Relaxed structures: amorphous SiO2/HfO2 with an oxide layer of 50% Ce and 50% Yb

Each slab has the added oxide between SiO2 below and HfO2 above. Learned potentials melted, quenched and relaxed it. DFT then relaxed only its middle, for up to 12 steps.

A slab (Ce4Hf24O110Si24Yb4), relaxed in r2SCAN:
166
Lattice="10.5 0 0 0 10.5 0 0 0 29" pbc="T T F"
O 10.183 8.895 5.072
O 0.717 1.18 5.295
O 9.416 6.224 5.343
O 10.373 3.712 5.421
O 7.665 4.291 5.692
O 4.187 0.811 5.79
O 5.076 3.48 5.835
Si 9.2 7.764 5.838
Si 0.645 10.102 5.767
O 7.568 8.087 5.891
O 2.205 9.547 5.923
O 2.51 2.918 5.972
Si 9.216 4.729 5.997
Si 0.905 2.618 6.098
O 4.89 8.663 6.245
Si 3.995 2.358 6.364
Si 6.223 4.49 6.44
O 5.842 6.102 6.402
Si 3.746 9.859 6.463
Si 6.169 7.696 6.7
O 10.27 10.38 7.1
O 9.73 7.758 7.373
O 9.373 4.705 7.627
O 0.59 2.769 7.718
O 4.166 2.169 7.984
O 6.368 3.982 7.968
Si 9.988 9.17 8.114
O 3.679 10.112 8.083
O 6.127 0.39 8.265
O 6.428 7.874 8.324
Si 10.389 3.931 8.639
Si 4.596 0.791 8.746
O 0.977 9.071 8.734
Si 6.918 9.441 8.847
O 8.571 9.499 8.791
O 9.377 2.917 9.455
Si 6.472 4.454 9.55
O 0.826 4.586 9.746
O 4.86 4.711 9.941
O 4.322 1.163 10.266
O 6.844 2.984 10.337
O 7.404 5.518 10.254
Si 1.126 8.703 10.375
O 6.425 9.541 10.387
Si 8.38 2.44 10.57
O 2.262 7.573 10.821
O 8.334 0.832 10.901
O 10.185 8.25 10.919
O 1.669 10.076 11.146
Si 0.913 4.467 11.386
Si 4.138 4.825 11.35
O 2.561 4.649 11.608
Si 7.174 10.354 11.588
Si 4.656 1.672 11.73
O 8.84 3.027 12.008
O 4.322 6.303 12.049
O 4.707 3.339 12.111
O 10.468 5.544 12.054
O 6.102 1.069 12.164
O 0.925 3.05 12.24
Ce 8.818 7.061 12.245
Si 3.068 7.393 12.243
Si 2.53 10.217 12.524
O 3.433 1.099 12.603
O 3.55 8.928 12.629
O 7.75 9.282 12.578
Yb 6.98 3.359 12.954
Ce 10.076 1.532 13.339
O 7.643 5.293 13.522
O 2.127 6.888 13.463
O 1.526 10.44 13.759
Yb 2.319 3.627 14.017
O 7.949 1.819 14.141
O 9.381 7.614 14.091
O 9.281 10.385 14.636
O 6.185 0.066 14.795
O 5.906 3.975 14.775
O 0.815 2.396 14.86
Si 6.846 5.37 14.97
Si 2.213 6.816 15.135
O 6.164 6.792 15.147
Si 7.778 0.371 15.165
O 3.554 2.397 15.16
O 2.268 5.179 15.415
O 3.448 7.738 15.549
Yb 2.156 0.757 15.731
Yb 5.353 8.641 15.682
Hf 9.822 8.639 15.786
O 0.808 7.158 15.917
Ce 5.449 1.982 16.005
O 7.761 4.962 16.259
O 7.849 9.365 16.269
O 4.072 0.007 16.376
O 0.614 10.022 16.415
O 7.55 1.292 16.557
Ce 0.834 5.096 17.647
O 5.651 3.622 17.908
O 9.751 8.425 17.854
O 5.668 8.929 17.883
O 2.225 0.998 18.045
O 2.554 3.705 17.961
O 5.757 6.183 18.15
O 2.578 6.267 18.092
Hf 7.442 10.229 18.145
O 5.708 0.952 18.202
Hf 7.414 5.002 18.189
O 9.312 5.804 18.187
O 2.343 8.969 18.235
O 9.316 0.605 18.337
Hf 3.986 10.133 18.436
Hf 4.103 4.916 18.533
Hf 0.584 10.001 18.463
O 0.328 3.306 19.088
O 7.738 3.357 19.338
Hf 2.257 2.346 19.531
O 7.658 8.675 19.494
Hf 5.824 2.335 19.632
Hf 9.402 7.373 19.563
Hf 5.874 7.616 19.59
Hf 9.325 2.088 19.659
Hf 2.338 7.561 19.669
O 4.082 3.465 19.94
O 4.158 8.682 19.908
O 3.98 0.965 20.036
O 0.673 6.154 19.966
O 7.549 6.176 20.033
O 0.53 8.663 19.995
O 7.469 0.944 20.072
O 0.64 0.962 20.106
O 4.084 6.168 20.124
O 2.322 2.082 21.715
O 5.822 2.079 21.716
O 9.328 2.084 21.717
O 2.321 7.331 21.714
O 5.825 7.328 21.712
O 9.333 7.333 21.715
O 2.319 4.804 21.912
O 5.821 4.801 21.909
O 9.322 4.804 21.909
O 2.324 10.054 21.915
O 5.822 10.052 21.909
O 9.325 10.054 21.914
Hf 0.574 0.669 22.202
Hf 4.072 0.668 22.2
Hf 7.572 0.666 22.201
Hf 0.571 5.921 22.198
Hf 4.07 5.916 22.194
Hf 7.571 5.916 22.196
Hf 2.318 3.331 23.301
Hf 5.819 3.33 23.3
Hf 9.322 3.333 23.301
Hf 2.323 8.58 23.301
Hf 5.822 8.578 23.299
Hf 9.325 8.582 23.303
O 0.572 2.039 23.674
O 4.07 2.034 23.674
O 7.568 2.035 23.672
O 0.568 4.482 23.727
O 4.071 4.476 23.722
O 7.57 4.477 23.723
O 0.572 7.287 23.674
O 4.074 7.283 23.667
O 7.573 7.285 23.668
O 0.574 9.73 23.731
O 4.074 9.725 23.726
O 7.571 9.726 23.726

A slab (Ce4Hf24O110Si24Yb4), relaxed in r2SCAN:
166
Lattice="10.5 0 0 0 10.5 0 0 0 29" pbc="T T F"
O 1.71 0.561 5.037
O 2.025 3.406 5.165
O 2.77 6.049 5.427
O 9.518 6.581 5.417
O 8.828 3.955 5.476
O 4.935 7.755 5.54
O 2.35 8.626 5.545
O 10.242 9.147 5.511
Si 1.447 2 5.758
O 10.325 1.927 5.881
Si 1.227 9.735 5.88
O 7.623 1.511 5.986
Si 3.375 7.465 5.996
Si 2.111 4.739 6.141
O 7.717 8.217 6.092
Si 9.323 7.994 6.199
Si 8.882 2.516 6.253
Si 9.522 5.212 6.26
Si 6.15 8.318 6.512
O 0.576 4.932 6.639
O 5.924 9.937 6.604
Si 6.875 0.625 7.152
O 2.175 1.933 7.215
O 3.033 4.495 7.436
O 1.116 10.161 7.47
O 8.635 5.38 7.627
O 3.365 7.484 7.621
O 9.944 7.774 7.705
O 8.842 2.826 7.851
O 5.944 7.46 7.892
O 8.086 10.448 7.997
O 5.98 1.523 8.144
Si 1.67 0.915 8.368
Si 8.258 4.146 8.602
Si 4.543 7.228 8.71
O 6.67 3.954 8.826
Si 3.365 4.55 9.011
O 0.493 1.726 9.085
Si 10.446 7.976 9.218
Si 5.729 2.687 9.254
O 4.177 3.185 9.319
O 1.507 8.398 9.335
O 2.726 0.229 9.402
O 4.403 5.78 9.355
Si 8.295 10.203 9.614
O 4.171 8.445 9.838
O 2.036 4.789 9.906
O 9.507 9.117 9.874
O 9.183 3.754 9.96
O 10.479 6.55 9.993
Si 2.677 9.208 10.045
Si 9.921 2.266 10.212
O 8.778 1.099 10.303
O 6.938 9.668 10.251
O 6.119 2.196 10.723
Si 1.141 5.789 10.861
O 0.366 2.166 11.529
O 2.436 9.408 11.627
O 2.099 6.81 11.685
Yb 5.511 9.531 11.682
O 4.213 0.841 11.933
O 0.397 4.951 12.006
Si 5.479 1.861 12.194
Ce 1.773 0.955 12.6
O 6.533 0.74 12.842
O 5.157 3.176 13.014
O 4.741 7.812 12.953
O 7.148 8.516 12.973
Ce 2.485 7.836 13.55
Si 0.385 5.029 13.617
O 6.652 5.966 13.812
Si 6.142 7.504 13.755
O 10.043 0.594 13.857
Ce 8.225 10.267 13.969
O 2.544 2.065 14.101
O 0.004 3.556 14.105
O 1.973 5.291 14.191
O 9.949 6.22 14.188
O 2.404 9.809 14.226
Yb 3.848 3.712 14.536
O 7.793 3.629 15.194
Si 7.056 5.104 15.17
O 5.999 8.122 15.273
O 3.688 6.98 15.513
O 7.678 0.986 15.701
O 4.678 1.978 15.665
Ce 9.974 2.406 15.744
O 5.586 4.574 15.703
O 1.059 7.555 15.69
Yb 2.941 0.669 15.872
Hf 9.573 7.147 16.037
O 8.748 9.017 16.031
O 7.89 6.096 16.111
O 1.058 1.429 16.348
Hf 6.39 2.545 16.337
Hf 1.979 5.868 16.255
Si 4.808 7.824 16.351
O 3.225 4.271 16.585
O 0.275 4.873 16.731
O 4.213 9.285 16.803
Hf 8.034 10.296 17.549
O 5.334 6.894 17.62
O 9.137 1.521 17.749
O 6.27 1.109 17.916
O 3.17 0.92 18.044
O 6.23 3.787 17.973
Hf 4.498 4.904 17.979
O 9.901 6.903 18.038
O 2.672 6.243 18.11
O 6.565 9.139 18.477
Hf 4.768 10.279 18.561
Hf 0.019 4.967 18.752
O 1.111 3.326 19.042
O 9.185 9.602 18.951
O 4.048 3.549 19.348
O 9.032 3.873 19.307
O 1.264 8.696 19.515
Hf 9.745 2.018 19.615
Hf 2.647 2.112 19.581
Hf 6.142 7.494 19.6
Yb 6.214 2.499 19.671
Hf 2.696 7.459 19.712
Hf 9.91 8.008 19.706
O 4.312 8.709 19.695
O 4.629 6.164 20.049
O 7.963 6.825 20.058
O 0.974 1.063 20.192
O 4.563 1.052 20.164
O 7.962 1.28 20.188
O 0.893 6.193 20.17
O 2.735 2.293 21.787
O 6.235 2.3 21.793
O 9.729 2.297 21.781
O 2.743 7.541 21.783
O 6.25 7.548 21.787
O 9.734 7.543 21.778
O 2.74 5.014 21.983
O 6.239 5.02 21.989
O 9.739 5.014 21.979
O 2.742 10.266 21.975
O 6.24 10.27 21.982
O 9.736 10.269 21.971
Hf 0.988 0.881 22.26
Hf 4.49 0.884 22.273
Hf 7.988 0.888 22.267
Hf 0.989 6.127 22.265
Hf 4.49 6.132 22.272
Hf 7.992 6.136 22.268
Hf 2.736 3.543 23.375
Hf 6.237 3.55 23.379
Hf 9.735 3.544 23.371
Hf 2.741 8.795 23.365
Hf 6.245 8.798 23.371
Hf 9.74 8.796 23.361
O 0.98 2.247 23.736
O 4.483 2.25 23.749
O 7.988 2.255 23.745
O 0.989 7.5 23.731
O 4.495 7.5 23.741
O 7.999 7.504 23.744
O 0.987 4.691 23.799
O 4.484 4.693 23.803
O 7.989 4.698 23.8
O 0.991 9.941 23.786
O 4.49 9.941 23.795
O 7.993 9.948 23.793

A slab (Ce4Hf24O110Si24Yb4), relaxed in r2SCAN:
166
Lattice="10.5 0 0 0 10.5 0 0 0 29" pbc="T T F"
O 8.546 9.016 5.025
O 9.991 1.163 5.222
O 8.214 6.169 5.255
O 1.482 3.083 5.651
O 9.409 3.753 5.668
Si 7.879 7.685 5.789
Si 9.007 10.452 5.777
O 6.736 4.058 5.851
O 2.165 5.665 5.934
O 6.249 7.796 5.944
O 7.59 0.715 5.994
Si 10.462 2.546 6.011
Si 8.198 4.75 6.098
O 3.49 7.952 6.237
O 4.088 3.887 6.271
Si 2.477 4.132 6.419
O 5.176 10.099 6.46
Si 4.969 8.501 6.682
Si 2.273 7.023 6.832
Si 5.566 3.624 6.899
O 0.841 7.789 6.881
Si 6.334 0.602 7.012
O 9.816 9.944 7.102
O 5.664 2.043 7.212
O 8.616 7.689 7.226
O 10.492 2.224 7.594
Si 10.016 8.405 7.603
O 8.33 4.993 7.715
O 2.137 4.033 8.003
O 5.89 4.426 8.298
O 4.992 8.235 8.271
O 6.987 0.029 8.377
O 2.608 6.528 8.357
Si 1.161 2.833 8.645
O 2.247 1.604 8.819
Si 7.31 4.896 8.979
O 10.083 8.45 9.192
O 3.292 9.676 9.381
O 4.858 1.203 9.646
Si 3.264 0.766 9.709
Si 4.514 8.648 9.72
Si 6.24 0.33 9.794
O 7.842 3.624 9.947
O 0.458 3.369 9.97
O 7.272 6.181 9.951
Si 2.616 6.651 9.987
O 4.025 7.321 10.451
O 5.762 9.416 10.476
O 7.316 1.045 10.732
O 1.446 7.545 10.653
Si 10.447 8.156 10.73
O 2.552 5.235 10.759
O 2.743 0.837 11.224
Si 7.603 2.585 11.207
O 9.528 6.826 11.182
Si 7.93 6.435 11.456
Yb 10.049 4.28 11.577
O 10.225 9.414 11.683
O 9.01 2.409 12.032
O 6.238 2.96 11.988
O 3.611 3.345 12.145
O 8.105 5.04 12.24
Si 2.894 4.798 12.29
O 7.064 7.417 12.368
Si 3.284 0.146 12.573
O 3.96 9.214 12.609
Si 4.906 2.685 12.867
O 1.32 4.528 12.893
Yb 9.829 0.477 13.018
O 4.581 1.093 13.052
O 3.694 5.776 13.246
Ce 6.088 9.19 13.388
O 1.92 0.175 13.458
O 8.127 10.168 13.793
O 0.911 2.344 14.196
Ce 6.1 5.594 14.167
O 5.165 3.424 14.254
Si 0.976 3.975 14.462
O 5.331 7.581 14.506
Si 1.63 0.996 14.848
O 10.004 4.42 14.822
O 2.154 4.463 15.42
O 0.453 0.159 15.517
O 2.998 1.422 15.533
O 8.564 1.852 15.452
O 7.371 4.821 15.549
O 6.121 9.916 15.464
Ce 3.035 6.933 15.597
Hf 7.996 10.474 15.937
O 4.766 5.471 15.967
O 0.963 6.989 16.105
Hf 8.778 3.584 16.236
O 2.669 8.972 16.178
Ce 4.068 3.417 16.29
O 9.164 8.973 16.318
O 5.438 1.782 16.64
Yb 4.287 10.403 16.609
Hf 0.509 8.85 16.932
O 10.349 3.442 17.625
O 2.944 6.503 17.79
O 7.824 0.58 17.898
O 2.669 0.599 18.006
O 8.015 6.53 17.968
O 2.478 3.494 18.079
O 7.714 3.512 18.05
Yb 1.095 5.493 18.09
O 5.202 3.818 18.176
O 0.081 10.492 18.359
Hf 1.125 1.855 18.496
Hf 6.254 1.881 18.511
Hf 6.329 5.622 18.52
O 0.169 7.635 18.543
O 5.233 10.455 18.529
O 5.372 7.338 18.559
Hf 9.028 7.052 19.531
Hf 8.942 0.238 19.567
O 10.138 5.273 19.642
Hf 3.723 7.033 19.594
Hf 3.675 0.263 19.7
Hf 9.002 3.666 19.654
Hf 3.749 3.768 19.722
O 10.145 2 19.85
O 4.839 2.021 19.93
O 2.903 8.887 20.038
O 8.228 8.912 20.016
O 7.628 1.854 20.129
O 7.605 5.33 20.148
O 2.366 5.389 20.076
O 4.917 5.381 20.052
O 2.305 1.903 20.159
O 3.615 0.135 21.77
O 8.867 0.138 21.778
O 3.614 3.639 21.771
O 8.864 3.641 21.778
O 3.616 7.138 21.77
O 8.867 7.137 21.777
O 1.087 0.143 21.969
O 6.339 0.145 21.969
O 1.086 3.642 21.967
O 6.339 3.644 21.97
O 1.088 7.141 21.968
O 6.34 7.144 21.971
Hf 2.202 1.893 22.254
Hf 7.454 1.893 22.261
Hf 2.203 5.392 22.255
Hf 7.454 5.393 22.263
Hf 2.204 8.892 22.255
Hf 7.455 8.893 22.262
Hf 4.866 0.141 23.355
Hf 10.119 0.142 23.362
Hf 4.867 3.642 23.355
Hf 10.119 3.642 23.361
Hf 4.867 7.142 23.356
Hf 10.119 7.141 23.36
O 3.572 1.89 23.725
O 8.823 1.893 23.734
O 3.574 5.394 23.726
O 8.824 5.394 23.737
O 3.573 8.89 23.728
O 8.825 8.889 23.735
O 0.765 1.893 23.782
O 6.013 1.892 23.783
O 0.767 5.391 23.781
O 6.014 5.392 23.784
O 0.766 8.893 23.781
O 6.013 8.895 23.782

A slab (Ce4Hf24O110Si24Yb4), relaxed in r2SCAN:
166
Lattice="10.5 0 0 0 10.5 0 0 0 29" pbc="T T F"
O 1.194 2.421 5.059
O 9.444 0.815 5.418
O 1.853 4.984 5.441
O 3.773 2.955 5.484
O 1.628 7.661 5.536
O 5.391 8.342 5.693
O 7.312 9.922 5.717
O 5.031 0.62 5.833
Si 2.246 3.444 5.776
O 3.962 6.274 5.763
O 1.341 10.381 5.837
Si 0.433 1.247 5.88
O 9.752 8.802 6.007
Si 2.404 6.354 6.131
O 6.418 5.698 6.264
Si 0.856 8.887 6.275
Si 5.823 9.786 6.306
Si 8.786 10.09 6.27
Si 4.861 2.137 6.391
O 6.269 3.005 6.403
Si 5.295 6.881 6.406
Si 6.443 4.4 7.256
O 0.125 1.775 7.384
O 2.088 3.343 7.375
O 2.34 6.485 7.761
O 4.353 1.982 7.942
O 1.108 8.76 7.872
O 5.719 9.681 7.935
O 8.699 10.322 7.885
O 5.27 7.155 8.008
O 5.158 4.375 8.251
O 7.704 4.504 8.287
Si 0.986 2.712 8.364
Si 1.553 7.498 8.774
Si 5.941 8.342 8.864
O 0.121 3.906 9.011
Si 4.606 3.076 9.081
O 7.522 8.364 9.242
Si 8.352 9.792 9.4
O 1.415 1.631 9.493
O 0.566 6.542 9.581
O 7.354 0.45 9.919
Si 7.81 4.609 9.892
O 2.499 8.231 9.873
O 5.739 2.489 10.014
O 3.353 3.062 10.09
Si 0.152 5.088 10.122
O 5.033 8.689 10.158
O 8.053 3.077 10.481
O 9.109 5.341 10.482
O 6.584 5.437 10.534
O 3.407 0.269 10.641
Si 2.571 1.676 10.618
O 9.455 9.6 10.583
Si 6.999 1.798 10.654
Si 3.557 9.118 10.706
O 0.954 4.588 11.43
O 9.613 1.352 11.981
O 2.006 2.176 12.05
O 1.165 10.018 12.045
Si 10.08 10.297 11.977
O 6.859 1.619 12.234
Si 6.411 5.713 12.151
O 3.593 8.579 12.264
O 6.067 7.296 12.38
O 5.15 4.752 12.513
Si 1.488 3.606 12.627
Ce 8.648 3.111 12.862
O 7.681 5.12 12.941
Si 4.826 7.991 13.208
O 2.724 4.289 13.397
O 9.715 9.706 13.519
O 0.254 3.391 13.664
Si 4.315 4.036 13.66
O 4.538 2.428 13.775
O 4.319 6.796 14.143
O 5.205 9.351 14.057
Yb 1.486 9.692 14.102
Yb 6.179 1.018 14.158
O 7.948 2.325 14.635
O 1.706 1.029 15.25
O 4.556 4.414 15.255
O 0.653 8.482 15.643
Yb 9.101 9.252 15.574
Yb 3.37 2.357 15.725
O 7.086 10.191 15.693
O 4.879 0.878 15.941
Ce 10.406 2.42 15.859
Hf 4.598 6.287 16.086
O 3.514 8.017 16.143
O 1.619 3.704 16.187
Hf 5.016 9.403 16.199
O 9.486 0.659 16.331
O 6.163 7.604 16.265
O 3.19 5.778 17.549
Ce 7.343 0.864 17.6
Ce 1.789 7.835 17.581
O 8.571 2.878 17.712
O 8.531 9.017 17.695
O 3.345 9.916 17.768
O 3.182 2.378 17.907
O 5.952 2.663 17.972
O 5.719 5.806 17.952
O 0.584 5.881 17.962
O 8.273 5.953 17.967
O 5.91 9.45 18.049
O 0.641 2.386 18.083
O 0.689 9.669 18.115
Hf 1.836 4.25 18.177
Hf 7.094 7.629 18.267
Hf 7.173 4.27 18.435
Hf 1.926 0.756 18.503
O 3.35 7.761 19.344
O 8.628 0.722 19.353
Hf 4.563 2.467 19.492
Hf 9.704 2.508 19.524
Hf 4.361 5.993 19.488
Hf 9.731 6.022 19.497
Hf 9.702 9.386 19.479
Hf 4.474 9.56 19.515
O 3.306 4.256 19.623
O 8.499 7.712 19.792
O 3.278 0.753 19.938
O 5.783 0.775 19.903
O 0.575 4.206 19.902
O 8.544 4.225 19.875
O 0.503 7.723 19.889
O 5.812 7.667 19.911
O 0.548 0.78 20.031
O 5.823 4.239 19.991
O 4.653 2.488 21.6
O 9.903 2.49 21.598
O 4.652 5.991 21.599
O 9.902 5.991 21.597
O 4.652 9.489 21.597
O 9.902 9.492 21.597
O 1.931 2.482 21.794
O 7.181 2.484 21.795
O 1.931 5.981 21.794
O 7.181 5.982 21.796
O 1.931 9.482 21.794
O 7.18 9.482 21.794
Hf 0.817 0.733 22.083
Hf 6.067 0.732 22.082
Hf 0.818 4.232 22.082
Hf 6.068 4.234 22.084
Hf 0.818 7.733 22.08
Hf 6.068 7.733 22.082
Hf 3.403 2.482 23.184
Hf 8.655 2.483 23.184
Hf 3.403 5.982 23.183
Hf 8.654 5.983 23.182
Hf 3.404 9.481 23.182
Hf 8.654 9.482 23.183
O 2.259 0.732 23.608
O 4.699 0.734 23.555
O 7.509 0.733 23.607
O 9.949 0.737 23.556
O 2.258 4.231 23.609
O 4.699 4.237 23.555
O 7.508 4.232 23.611
O 9.949 4.238 23.553
O 2.258 7.731 23.607
O 4.699 7.737 23.555
O 7.509 7.732 23.608
O 9.949 7.738 23.553

A slab (Ce4Hf24O110Si24Yb4), relaxed in r2SCAN:
166
Lattice="10.5 0 0 0 10.5 0 0 0 29" pbc="T T F"
O 4.05 3.231 5.15
O 6.595 4.036 5.222
O 1.349 4.02 5.402
O 7.47 6.649 5.413
O 6.12 1.372 5.559
O 3.249 5.728 5.633
O 5.039 7.69 5.568
Si 5.555 2.891 5.734
O 9.084 4.483 5.821
O 6.96 9.418 5.769
Si 2.902 4.169 5.882
Si 7.578 5.099 5.987
Si 6.583 7.89 6.049
O 8.576 0.774 6.241
Si 0.034 3.964 6.387
Si 3.808 7.034 6.397
Si 7.029 0.372 6.495
O 2.605 8.134 6.506
O 0.534 10.145 6.739
O 0.008 2.388 6.774
Si 9.966 0.881 7.051
O 5.448 2.96 7.341
Si 1.488 8.949 7.392
O 2.979 3.756 7.474
O 6.995 5.216 7.522
O 0.316 5.029 7.578
O 6.71 7.757 7.673
O 4.504 6.445 7.771
O 0.514 7.755 7.948
O 6.599 0.377 8.12
Si 6.077 6.374 8.24
Si 4.164 3.02 8.298
O 2.411 9.719 8.478
O 9.461 0.794 8.581
Si 0.559 6.25 8.589
O 3.743 1.508 8.706
O 9.754 3.29 9.249
Si 2.607 0.581 9.344
O 1.272 1.5 9.289
Si 7.643 0.217 9.356
O 9.627 6.022 9.424
O 4.591 3.806 9.64
Si 10.27 1.856 9.69
O 1.728 5.965 9.678
O 6.313 6.381 9.81
O 8.15 9.348 9.902
Si 9.362 4.609 10.202
O 7.272 1.184 10.561
O 7.972 4.229 10.822
O 2.947 0.229 10.872
Si 1.516 5.223 11.146
O 9.947 1.474 11.208
Si 4.171 4.22 11.165
O 2.57 3.993 11.309
O 0.068 4.557 11.295
Si 5.833 6.602 11.333
O 4.404 5.817 11.363
O 5.794 8.174 11.761
Yb 7 2.823 11.918
Yb 7.985 9.588 12.021
O 5.008 3.366 12.235
O 1.8 8.769 12.19
Si 2.412 10.262 12.326
O 6.763 5.864 12.442
O 1.698 6.217 12.362
O 8.588 7.808 12.733
Si 10.284 1.424 12.849
O 1.292 0.783 12.9
Si 2.093 7.516 13.197
O 9.082 0.476 13.367
O 3.622 10.153 13.388
O 6.537 10.326 13.433
Si 7.758 6.677 13.485
O 10.363 2.848 13.58
Hf 5.188 8.843 13.626
O 3.669 7.403 13.72
O 7.176 2.698 14.018
O 8.718 5.602 14.187
O 6.612 7.422 14.459
O 1.418 7.59 14.636
O 3.503 2.099 14.706
Yb 1.599 3.122 14.817
Ce 5.037 3.452 14.982
Hf 7.566 0.729 15.1
O 3.017 4.83 15.144
Ce 8.615 3.932 15.461
O 4.965 9.162 15.601
O 6.438 4.737 15.727
Ce 3.161 0.115 15.812
Hf 2.907 6.745 15.788
O 1.369 1.276 15.892
O 8.911 1.949 15.9
O 7.789 9.451 15.916
O 5.973 1.544 16.137
O 0.366 3.925 16.432
Hf 6.567 8.068 16.428
O 4.73 6.634 16.808
O 1.377 6.334 17.023
O 2.574 8.651 16.989
O 7.776 6.501 17.08
O 4.952 3.619 17.578
Si 0.913 4.923 17.637
O 3.115 1.018 17.743
Hf 6.17 5.378 17.767
O 7.596 3.733 17.875
O 7.744 0.61 17.95
Yb 1.1 1.827 17.982
Hf 6.428 2.047 18.116
O 2.154 4.002 18.186
Hf 1.204 8.385 18.448
O 6.316 7.534 18.538
O 9.886 7.777 18.491
O 0.255 10.34 18.563
O 10.244 5.013 18.746
O 4.931 9.618 18.929
O 9.996 2.257 19.263
Hf 3.791 3.659 19.308
Hf 8.216 7.417 19.295
Ce 4.2 7.593 19.3
Hf 8.982 0.439 19.418
O 4.829 5.393 19.427
O 2.231 6.821 19.369
Hf 8.836 3.845 19.513
Hf 3.672 0.431 19.56
O 4.984 2.02 19.552
O 7.631 5.567 19.904
O 2.368 9.337 19.927
O 2.378 2.158 19.976
O 7.578 2.197 19.978
O 7.886 9.255 19.996
O 3.562 0.471 21.586
O 8.81 0.472 21.58
O 3.559 3.967 21.587
O 8.808 3.969 21.582
O 3.557 7.466 21.581
O 8.806 7.467 21.575
O 1.032 0.47 21.78
O 6.279 0.467 21.777
O 1.029 3.968 21.781
O 6.278 3.966 21.78
O 1.025 7.468 21.77
O 6.276 7.467 21.769
Hf 2.146 2.22 22.071
Hf 7.394 2.217 22.064
Hf 2.143 5.72 22.065
Hf 7.393 5.718 22.059
Hf 2.143 9.217 22.062
Hf 7.393 9.217 22.057
Hf 4.807 0.465 23.171
Hf 10.056 0.467 23.168
Hf 4.806 3.966 23.172
Hf 10.054 3.968 23.17
Hf 4.806 7.465 23.165
Hf 10.054 7.468 23.162
O 8.757 2.22 23.542
O 3.507 5.721 23.542
O 8.755 5.723 23.538
O 3.509 9.216 23.537
O 8.758 9.219 23.532
O 0.699 2.219 23.595
O 3.508 2.22 23.551
O 5.951 2.215 23.591
O 0.698 5.721 23.588
O 5.951 5.718 23.586
O 0.7 9.215 23.587
O 5.952 9.213 23.587
